Relaxed structures: amorphous Al62Hf26Ti12 oxide

A learned potential made each cell by melting and quenching, and DFT then relaxed it at 0 K.

A cell of the glass, with its volume free (Al24Hf10O64Ti4), relaxed in r2SCAN+rVV10:
102
Lattice="10.5072 0 0 0 10.5072 0 0 0 10.5072" pbc="T T T"
O 5.692 3.05 0.009
Al 1.268 1.689 0.105
Al 8.895 2.036 0.208
O 1.51 4.911 0.33
Hf 5.598 5.084 0.285
O 4.913 7.004 0.325
Al 3.903 9.992 0.403
O 1.57 7.64 0.509
O 8.052 0.402 0.842
O 5.25 0.457 0.948
O 9.075 5.61 1.051
Al 5.358 2.136 1.399
Hf 10.426 7.154 1.408
O 8.26 2.998 1.541
O 9.88 9.249 1.489
O 6.606 8.579 1.607
O 1.334 2.407 1.672
O 3.696 5.337 1.707
O 3.73 8.947 1.779
Al 5.073 7.809 1.888
Ti 6.809 10.271 2.005
Hf 2.079 4.246 2.217
Al 8.266 4.603 2.187
O 6.611 5.279 2.177
O 4.006 2.641 2.397
O 6.426 1.807 2.837
O 0.831 5.73 2.837
O 1.381 10.327 2.869
O 9.763 1.395 2.969
Al 8.196 2.224 3.261
O 10.047 7.802 3.285
Al 1.083 1.584 3.362
O 5.125 7.25 3.548
Hf 9.841 9.873 3.533
O 7.788 10.019 3.629
Al 4.522 1.627 3.734
O 2.648 7.422 3.704
Hf 2.975 9.491 3.711
O 8.43 3.996 3.821
Al 6.245 5.943 3.787
O 5.081 10.364 3.758
O 1.529 3.23 3.979
O 2.96 1.009 4.465
O 4.981 5.009 4.646
Al 3.798 6.441 4.62
Hf 0.798 7.088 4.655
O 7.478 6.33 4.904
O 8.053 1.625 4.999
O 0.315 0.772 5.077
O 5.088 2.16 5.337
O 1.732 9.006 5.251
Hf 6.502 0.203 5.356
O 2.179 5.5 5.41
O 9.734 8.813 5.431
Al 8.674 4.663 5.481
O 9.776 6.068 5.515
Al 1.45 3.809 5.624
Al 8.518 7.506 5.729
Al 9.6 1.829 5.817
Al 5.608 3.85 5.815
O 10.165 3.5 5.981
Al 3.461 1.276 6.201
O 3.84 7.282 6.223
O 7.241 9.038 6.173
O 7.284 3.952 6.422
O 4.594 10.176 6.411
O 2.631 2.875 6.554
Hf 0.562 9.845 6.74
O 0.885 7.434 7.066
O 9.569 0.808 7.244
O 6.682 1.221 7.239
Ti 2.408 6.485 7.222
O 2.27 0.342 7.339
O 4.879 4.113 7.361
O 8.577 7.354 7.526
Ti 4.347 8.66 7.601
Al 7.335 8.505 7.884
O 1.99 4.892 8.049
Al 8.095 0.773 8.154
Al 3.302 3.569 8.208
O 5.772 7.877 8.163
O 4.278 1.971 8.398
Hf 6.206 2.924 8.448
Al 10.087 7.4 8.484
O 3.104 7.407 8.634
O 0.04 9.196 8.618
Al 3.124 0.724 8.824
O 10.188 5.65 8.895
O 7.896 9.75 8.961
O 4.13 9.761 9.155
O 7.861 2.072 9.27
O 1.855 2.708 9.256
Al 0.806 4.239 9.328
O 7.158 4.867 9.501
O 4.015 4.755 9.588
Al 8.876 4.99 9.882
O 9.828 3.471 9.989
O 9.355 7.729 10.141
O 10.248 0.896 10.271
Ti 9.406 9.625 10.296
O 2.555 0.525 10.491
Hf 2.949 6.357 10.467

A cell of the glass, with its volume free (Al22Hf10O61Ti4), relaxed in r2SCAN+rVV10:
97
Lattice="10.1673 0 0 0 10.1673 0 0 0 10.1673" pbc="T T T"
O 6.297 2.238 0.156
O 5.251 4.532 0.185
O 0.803 3.006 0.291
O 6.738 6.567 0.29
Hf 0.037 9.574 0.31
Hf 6.94 0.157 0.42
O 3.525 1.886 0.595
Ti 6.86 3.84 0.677
Hf 3.712 9.901 0.675
Al 9.983 4.538 0.785
O 1.659 0.3 1.093
O 8.813 0.681 1.128
Al 1.909 2.06 1.22
Hf 4.832 6.435 1.191
O 9.255 6.181 1.41
Ti 7.855 7.428 1.541
O 5.359 0.401 1.665
O 1.849 5.896 1.65
O 3.738 8.341 2.036
O 9.815 8.56 2.075
O 7.311 9.125 2.221
O 6.804 4.002 2.494
O 9.712 3.991 2.547
O 4.25 5.043 2.537
O 6.232 6.989 2.623
O 2.014 2.977 2.784
Hf 0.524 6.875 2.89
Ti 8.745 10 3.027
Al 2.638 4.705 3.172
Al 5.7 0.797 3.311
O 0.011 1.03 3.315
O 4.749 2.238 3.412
Al 0.344 2.755 3.632
O 7.426 1.022 3.742
Al 5.264 3.933 3.739
O 2.713 0.339 3.807
Al 3.477 8.834 3.755
Hf 8.173 4.625 3.931
O 8.968 6.542 3.955
O 1.67 8.232 4.079
O 1.464 5.584 4.169
Al 3.177 2.064 4.34
Al 5.676 7.053 4.326
O 5.102 9.64 4.296
O 6.07 5.376 4.588
O 9.259 9.116 4.629
O 3.557 3.952 4.651
O 3.957 7.321 4.712
O 9.183 3.093 4.804
Hf 0.96 10.059 4.839
O 6.71 3.222 4.987
O 1.377 2.191 5.079
Al 7.896 1.873 5.263
O 6.753 7.975 5.366
O 8.16 5.293 5.944
Hf 2.219 6.668 5.868
Al 5.915 9.494 5.897
O 3.822 1.762 5.972
Hf 8.695 7.305 5.962
Al 6.542 4.525 6.236
O 6.802 0.869 6.32
O 9.396 1.102 6.302
O 0.47 7.598 6.537
Al 0.531 2.329 6.647
O 1.913 9.947 6.575
O 2.023 4.939 6.741
Hf 3.523 3.627 6.88
O 5.046 4.76 7.005
O 4.687 9.563 7.111
Al 3.363 0.698 7.366
O 8.058 8.671 7.372
O 2.838 7.605 7.52
Al 8.75 0.079 7.624
O 7.26 3.416 7.575
O 1.946 2.183 7.746
O 10.043 3.539 7.73
Al 6.454 1.843 7.846
O 5.719 7.239 7.969
Al 1.488 8.78 7.978
O 8.385 6.198 8.115
O 4.739 2.056 8.248
Al 8.621 4.427 8.18
Al 4.301 8.276 8.382
O 0.08 9.938 8.487
O 7.597 0.815 8.727
Ti 7.253 7.45 8.741
Al 1.369 3.677 8.84
O 2.988 9.756 8.888
O 3.114 4.018 9.005
O 0.76 5.264 9.524
Al 4.39 3.033 9.748
O 1.1 7.989 9.685
O 5.373 9.154 9.762
O 3.628 7.03 9.875
O 8.474 4.146 9.978
Al 1.928 6.469 10.035
O 8.186 8.579 10.106

A cell of the glass, with its volume free (Al24Hf9O64Ti5), relaxed in r2SCAN+rVV10:
102
Lattice="10.3575 0 0 0 10.3575 0 0 0 10.3575" pbc="T T T"
Hf 9.859 0.197 0.061
O 3.083 9.553 0.063
O 7.865 1.178 0.402
O 2.046 6.812 0.388
O 1.294 1.298 0.464
O 8.223 3.888 0.504
O 4.694 4.614 0.479
O 5.701 9.792 0.507
Al 5.95 1.205 0.65
O 0.651 4.159 0.802
Al 2.8 0.567 1.136
O 4.188 1.739 1.085
Ti 7.685 5.69 1.108
Ti 0.553 6.179 1.11
O 4.9 7.153 1.242
Al 9.517 3.782 1.733
O 7.565 7.558 1.765
Al 6.053 8.568 1.798
O 9.394 10.169 1.897
Hf 4.966 3.457 2.147
O 0.008 7.761 2.063
O 6.477 2.023 2.166
Al 8.076 1.091 2.32
O 6.471 4.912 2.429
O 9.242 5.405 2.398
O 9.405 2.288 2.53
Al 8.793 8.631 2.515
O 2.551 0.039 2.829
O 3.43 4.611 2.779
Hf 3.698 6.629 2.816
O 7.142 9.757 2.837
O 1.594 6.026 2.933
O 5.041 8.374 3.3
Ti 0.848 7.626 3.721
O 4.918 0.577 3.902
Al 2.024 4.235 3.919
O 2.609 8.101 3.917
O 2.727 2.539 3.991
Al 1.852 1.045 4.08
O 9.611 8.72 4.13
O 5.283 3.405 4.24
O 0.286 3.956 4.18
Al 3.797 9.503 4.194
O 8.166 1.063 4.31
Al 6.683 4.686 4.336
Al 9.446 2.523 4.406
O 8.207 3.832 4.365
Al 6.576 0.275 4.528
Al 9.254 5.311 4.549
O 4.841 6.036 4.459
O 7.634 6.342 4.498
O 0.238 0.963 4.604
Hf 6.139 7.621 4.957
Al 9.269 10.15 5.042
Ti 4.416 2.04 5.072
O 0.318 6.524 5.064
O 2.898 0.449 5.458
O 7.304 9.261 5.526
O 2.505 4.659 5.58
O 4.494 8.753 5.696
O 5.886 1.14 5.974
O 6.414 4.637 6.151
O 9.532 2.462 6.308
Hf 4.399 5.026 6.352
O 9.189 5.326 6.47
O 4.414 2.83 6.837
Hf 1.181 5.842 6.809
O 5.722 6.889 6.813
O 9.478 10.066 6.799
O 3.13 6.548 6.958
Al 9.38 3.847 7.307
Al 4.261 7.946 7.303
Ti 2.888 0.402 7.362
Al 10.073 1.224 7.383
Al 5.715 1.637 7.67
Hf 7.229 5.721 7.727
Hf 7.581 9.432 7.703
O 8.324 7.441 7.82
O 2.731 9.059 7.818
O 1.412 1.299 7.865
O 0.615 4.214 8.013
O 7.364 1.091 8.118
O 5.691 9.045 8.117
O 0.856 7.168 8.241
O 7.968 3.883 8.319
O 5.038 5.057 8.389
O 4.345 0.695 8.455
O 9.663 1.912 9.049
Al 9.68 7.776 9.069
O 2.995 3.232 9.185
O 4.076 7.574 9.177
Al 4.612 3.659 9.382
O 8.602 9.274 9.421
O 5.923 2.46 9.51
Al 7.863 2.519 9.497
Al 2.149 8.155 9.481
Al 4.607 9.402 9.502
Hf 1.197 2.975 9.586
O 6.787 6.125 9.842
O 0.579 8.987 9.83
Al 4.97 6.237 10.027
O 9.475 6.47 10.315

A cell of the glass, with its volume free (Al24Hf10O64Ti4), relaxed in r2SCAN+rVV10:
102
Lattice="10.4317 0 0 0 10.4317 0 0 0 10.4317" pbc="T T T"
Al 1.876 0.994 0.09
O 5.056 6.466 0.075
Hf 6.583 5.084 0.159
O 4.755 3.978 0.306
O 2.005 9.572 0.499
Al 3.563 5.458 0.646
O 0.198 7.604 0.669
Al 8.952 0.543 0.796
O 5.69 1.231 0.93
O 7.377 3.276 0.856
Hf 8.549 7.562 1.108
O 0.354 5.059 1.189
O 6.822 8.573 1.176
O 2.642 6.849 1.34
Hf 4.257 2.579 1.729
Ti 5.722 9.841 1.675
O 2.524 1.273 1.83
Al 2.716 8.542 1.79
O 9.158 9.503 1.778
O 7.399 5.871 1.86
O 3.136 4.322 2.049
Al 0.894 6.588 2.147
O 8.682 1.445 2.277
Al 7.524 2.774 2.502
O 4.211 9.06 2.637
O 9.566 6.793 2.824
O 5.886 3.144 3.047
O 1.525 8.288 3.102
O 6.553 0.038 3.177
Al 8.429 5.498 3.23
Al 9.22 10.37 3.34
O 8.609 3.773 3.499
Ti 2.182 1.252 3.611
O 0.395 0.675 3.714
O 3.768 2.269 3.74
Al 2.411 4.391 3.656
O 1.417 5.825 3.761
O 1.325 2.992 3.902
Al 4.22 9.038 4.427
O 9.365 9.053 4.614
Hf 9.932 2.56 4.673
Al 5.058 3.211 4.707
O 7.82 6.288 4.684
O 8.529 0.866 4.846
O 3.1 10.396 4.75
Al 6.746 0.299 4.934
O 3.676 4.517 4.863
Hf 1.518 7.537 5.003
O 3.509 7.598 5.165
O 5.773 9.204 5.218
Al 8.914 7.523 5.257
O 5.905 1.777 5.506
O 9.991 4.068 5.832
O 5.93 4.406 5.75
Al 9.993 10.207 5.974
Al 7.019 5.655 6.104
O 10.264 6.756 6.083
O 1.105 9.252 6.084
O 0.41 1.389 6.23
Hf 4.17 5.77 6.427
O 5.856 6.884 6.599
O 2.082 5.992 6.715
Hf 2.568 0.217 6.804
Al 0.611 4.959 6.844
O 8.14 8.055 6.785
Al 6.322 8.609 6.831
O 3.335 2.026 6.917
O 7.01 10.376 6.956
Al 6.593 1.68 7.127
O 8.226 2.371 7.268
O 8.195 5.426 7.378
O 4.081 9.88 7.739
O 9.455 10.346 7.703
O 1.228 3.473 7.77
O 4.223 4.498 7.879
Al 8.247 3.869 8.152
Hf 9.213 7.059 8.25
Hf 10.344 1.745 8.255
O 3.719 7.234 8.315
Hf 3.073 3.101 8.547
O 0.232 5.657 8.494
Al 2.091 6.596 8.49
O 1.606 0.624 8.58
O 5.716 1.512 8.649
O 0.923 8.001 8.585
O 6.408 8.634 8.639
Al 7.902 9.865 8.552
O 6.778 3.769 9.032
Al 4.553 0.28 9.221
O 9.514 3.394 9.277
Al 4.939 7.9 9.425
O 8.938 8.708 9.583
O 2.387 5.213 9.681
O 7.852 0.76 9.856
O 8.151 6.301 9.86
O 3.54 1.535 9.967
Al 6.658 2.17 10.048
Ti 0.604 4.353 10.043
Ti 0.476 9.019 10.001
O 1.457 2.754 10.207
O 0.016 0.622 10.34
O 4.61 9.378 10.398
